Relaxed structures from a DFT study of C at the coincidence interface of Ru(0001) with β-Si3N4(0001)

They can include metastable forms and reference structures, such as a clean host or a free molecule. Learned potentials proposed many of the starting structures, and made any amorphous part.

A slab (CN96Ru150Si72), relaxed in r2SCAN with the first 67 atoms held:
319
Lattice="13.5215 0 0 -6.7608 11.71 0 0 0 35.77" pbc="T T F"
N 11.282 1.07 15.294
N 2.063 1.39 15.295
N 6.953 1.432 15.294
N 4.525 4.998 15.295
N 0.169 5.326 15.295
N 8.827 5.316 15.28
N -2.257 8.893 15.28
N 2.044 9.211 15.294
N 6.948 9.215 15.28
Si 5.221 1.648 15.429
Si -1.186 2.462 15.429
Si 9.543 3.704 15.356
Si -1.563 5.524 15.421
Si 5.563 6.399 15.421
Si 2.723 7.604 15.429
Si 5.194 9.401 15.356
Si -1.219 10.318 15.356
Si -4.003 11.5 15.421
N 4.496 0.027 15.486
N -2.228 3.9 15.486
N 4.488 7.787 15.486
N 9.013 0.001 16.692
Si 10.805 0.17 16.692
Si 7.971 1.469 16.692
N 8.974 2.833 16.679
N 2.252 3.904 16.69
Si 8.375 6.158 16.708
N -4.508 7.808 16.66
Si -2.761 8.08 16.708
Si 7.904 9.185 16.708
Si 1.502 10.075 16.692
N -0.181 10.261 16.679
N 4.724 10.329 16.679
Si 1.597 2.174 16.758
N -0.166 2.264 16.848
N 4.882 2.631 16.848
Si 4.079 4.202 16.758
Si 1.082 5.337 16.758
N 2.041 6.818 16.848
N -2.109 6.414 16.856
N 6.606 6.427 16.856
N -4.501 10.583 16.856
Ru -3.128 5.488 18.645
Ru 6.313 7.772 18.645
Ru -3.189 10.163 18.645
Ru 2.24 0.791 18.666
Ru -0.457 0.888 18.69
Ru 6.22 3.066 18.69
Ru 9.002 3.11 18.708
Ru 4.955 5.45 18.666
Ru 7.588 5.405 18.734
Ru -0.438 5.472 18.666
Ru -1.716 7.775 18.734
Ru 0.995 7.76 18.69
Ru -0.434 10.147 18.708
Ru -5.877 10.243 18.734
Ru 4.95 10.166 18.708
Ru 4.944 0.763 18.763
Ru 3.578 3.05 18.85
Ru -1.814 3.144 18.763
Ru 0.849 3.183 18.85
Ru 2.329 5.48 18.85
Ru -4.508 7.808 18.815
Ru 3.627 7.806 18.763
Ru 7.614 0.785 18.866
Ru 10.392 0.82 18.866
Ru 2.272 10.108 18.866
C -1.351 9.456 6.26
N 4.432 0.206 6.47
Si 5.197 2.004 6.463
N 11.26 3.88 6.497
N 4.513 7.853 6.492
N 11.266 1.05 6.691
N 1.9 1.422 6.707
N 4.388 5.075 6.746
N 0.2 5.343 6.715
N 8.828 5.334 6.684
N -2.06 8.623 6.682
N 2.046 9.231 6.726
N 6.994 9.238 6.678
N 6.782 1.046 6.828
Si 2.822 0.127 6.935
Si 12.093 2.396 6.946
Si 9.559 3.925 6.915
Si 5.308 6.361 6.942
Si 5.411 9.285 6.921
Si -0.826 11.28 6.927
Si -1.377 5.31 6.959
Si 2.823 7.848 6.96
Si 8.279 6.189 8.027
N -4.502 7.813 8.018
Si 7.993 9.276 8.029
Si 10.792 0.187 8.055
Si 7.959 1.331 8.088
Si 1.516 2.309 8.061
N 4.766 2.568 8.138
N 8.978 2.825 8.09
N 2.227 3.919 8.103
Si 3.979 4.13 8.088
Si 1.21 5.337 8.07
N 6.526 6.431 8.144
Si 1.602 10.073 8.111
N 4.722 10.257 8.14
N -4.402 10.654 8.116
N 2.294 11.689 8.085
N -0.261 2.549 8.174
N -2.079 6.305 8.171
N 2.285 6.766 8.172
Si -2.796 7.89 8.156
N -0.149 10.391 8.234
N 4.521 0.025 9.519
Si 5.247 1.673 9.542
N 11.23 3.892 9.542
N 8.725 5.333 9.543
N 4.52 7.817 9.546
N -2.212 8.806 9.527
N 7.026 9.296 9.546
N 11.291 1.004 9.572
N 1.978 1.428 9.57
N 7.009 1.47 9.569
Si -1.234 2.452 9.633
Si 9.45 3.723 9.586
N 4.505 4.954 9.601
N 0.231 5.378 9.588
Si -1.519 5.495 9.649
Si 5.538 6.362 9.624
Si 2.749 7.624 9.642
N 2.013 9.222 9.606
Si 5.263 9.435 9.605
Si -1.212 10.29 9.592
Si -4.007 11.55 9.6
Si 10.765 0.183 11.009
Si 7.966 1.425 11.011
Si 1.536 2.291 11.011
N -0.233 2.476 11.048
N 4.748 2.481 11.025
N 8.997 2.868 11.016
N 2.252 3.902 11.027
Si 4.012 4.09 11.018
Si 1.217 5.327 11.024
Si 8.291 6.198 10.994
N -2.028 6.375 11.05
N 6.536 6.38 11.045
N -4.498 7.809 10.974
Si -2.747 7.991 11.006
Si 7.99 9.247 10.991
Si 1.528 10.094 11.025
N -0.239 10.259 11.031
N 4.746 10.283 11.022
N -4.489 10.675 11.029
N 2.247 11.708 11.017
N 2.251 6.765 11.06
N 11.284 1.033 12.448
N 6.981 1.453 12.449
N 8.772 5.33 12.431
N -2.24 8.84 12.435
N 6.994 9.261 12.429
N 4.503 0.006 12.485
N 2.005 1.418 12.454
Si 5.22 1.626 12.481
Si -1.212 2.474 12.503
Si 9.51 3.721 12.461
N -2.253 3.907 12.487
N 4.527 4.935 12.463
N 0.222 5.357 12.463
Si -1.535 5.519 12.507
Si 5.546 6.375 12.498
Si 2.748 7.618 12.509
N 4.508 7.805 12.491
N 2.006 9.223 12.46
Si 5.229 9.42 12.465
Si -1.219 10.29 12.47
Si -4.01 11.528 12.49
N 9.012 0.002 13.913
Si 10.775 0.182 13.885
Si 7.973 1.438 13.884
Si 1.539 2.286 13.896
N -0.219 2.464 13.941
N 4.736 2.482 13.934
N 9.018 2.87 13.886
N 2.253 3.903 13.919
Si 4.014 4.091 13.898
Si 1.211 5.33 13.901
Si 8.296 6.194 13.873
N -2.033 6.383 13.939
N 6.54 6.377 13.937
N 2.242 6.763 13.945
N -4.509 7.808 13.883
Si -2.756 7.995 13.876
Si 7.976 9.237 13.872
Si 1.526 10.095 13.89
N -0.234 10.283 13.893
N 4.736 10.274 13.889
N -4.509 10.667 13.932
Ru 0.914 1.539 20.808
Ru 3.59 1.503 20.829
Ru 6.285 1.566 20.815
Ru 11.733 1.577 20.816
Ru -0.496 3.943 20.829
Ru 4.967 3.926 20.808
Ru 7.648 3.888 20.795
Ru 10.339 3.92 20.768
Ru 0.873 6.242 20.807
Ru 9.008 6.203 20.791
Ru 3.66 6.262 20.829
Ru -3.118 8.604 20.791
Ru -0.434 8.585 20.795
Ru 2.259 8.563 20.817
Ru 4.984 8.6 20.769
Ru 7.626 8.611 20.79
Ru -1.807 10.897 20.767
Ru 6.303 10.946 20.793
Ru 8.99 1.581 20.888
Ru 2.251 3.902 20.853
Ru -1.829 6.236 20.871
Ru 6.311 6.272 20.871
Ru -4.49 10.913 20.871
Ru 0.893 10.899 20.887
Ru 3.633 10.937 20.889
Ru 2.247 0.775 22.945
Ru 0.882 3.12 22.949
Ru 3.616 3.112 22.948
Ru -0.457 5.473 22.944
Ru 2.255 5.484 22.948
Ru 4.962 5.467 22.944
Ru 7.663 5.463 22.939
Ru 10.347 5.462 22.947
Ru -1.803 7.813 22.941
Ru 6.31 7.826 22.947
Ru -3.145 10.142 22.947
Ru 7.655 10.151 22.94
Ru 4.961 0.766 22.965
Ru 7.644 0.778 22.958
Ru 10.368 0.798 22.958
Ru 13.064 0.786 22.954
Ru 6.305 3.12 22.953
Ru 9.011 3.146 22.954
Ru 11.7 3.13 22.964
Ru 0.905 7.81 22.953
Ru 3.615 7.82 22.965
Ru 9.012 7.809 22.959
Ru -0.472 10.14 22.955
Ru 2.264 10.142 22.958
Ru 4.975 10.142 22.955
Ru 0.901 1.564 25.111
Ru 3.6 1.562 25.109
Ru 6.304 1.565 25.114
Ru 9.01 1.563 25.114
Ru 11.72 1.563 25.115
Ru -0.452 3.906 25.109
Ru 2.251 3.904 25.088
Ru 4.952 3.906 25.111
Ru 7.657 3.906 25.107
Ru 10.36 3.908 25.112
Ru -1.809 6.246 25.115
Ru 0.897 6.242 25.111
Ru 3.604 6.243 25.11
Ru 6.308 6.249 25.114
Ru 9.009 6.245 25.103
Ru -3.156 8.586 25.102
Ru -0.455 8.585 25.107
Ru 2.249 8.582 25.114
Ru 4.959 8.59 25.113
Ru 7.66 8.59 25.102
Ru -4.509 10.926 25.116
Ru -1.808 10.925 25.113
Ru 0.899 10.928 25.115
Ru 3.603 10.93 25.116
Ru 6.31 10.931 25.109
Ru -0.451 0.781 27.248
Ru 2.25 0.781 27.237
Ru 4.953 0.779 27.25
Ru 7.659 0.78 27.24
Ru 10.363 0.78 27.241
Ru 0.898 3.123 27.241
Ru 3.602 3.121 27.241
Ru 6.305 3.124 27.248
Ru 9.009 3.124 27.241
Ru -0.454 5.464 27.237
Ru 2.251 5.465 27.24
Ru 4.954 5.465 27.236
Ru 7.66 5.466 27.239
Ru 10.36 5.467 27.242
Ru -1.809 7.807 27.24
Ru 0.896 7.804 27.249
Ru 6.309 7.808 27.242
Ru -3.159 10.145 27.242
Ru -0.454 10.146 27.241
Ru 2.25 10.148 27.242
Ru 4.956 10.15 27.241
Ru 7.659 10.146 27.24
Ru 11.715 3.124 27.251
Ru 3.604 7.806 27.251
Ru 9.011 7.806 27.253
Ru 0.897 1.565 29.289
Ru 3.603 1.56 29.288
Ru 6.307 1.563 29.288
Ru 9.01 1.561 29.288
Ru 11.716 1.56 29.288
Ru -0.455 3.902 29.288
Ru 2.251 3.903 29.281
Ru 4.951 3.901 29.288
Ru 7.66 3.904 29.287
Ru 10.361 3.905 29.287
Ru -1.806 6.245 29.293
Ru 0.901 6.244 29.288
Ru 3.602 6.245 29.288
Ru 6.305 6.244 29.293
Ru 9.01 6.245 29.29
Ru -3.158 8.587 29.29
Ru -0.456 8.587 29.288
Ru 2.248 8.584 29.288
Ru 4.957 8.588 29.288
Ru 7.658 8.587 29.29
Ru -4.511 10.931 29.294
Ru -1.808 10.926 29.288
Ru 0.899 10.93 29.288
Ru 3.601 10.93 29.289
Ru 6.308 10.927 29.287
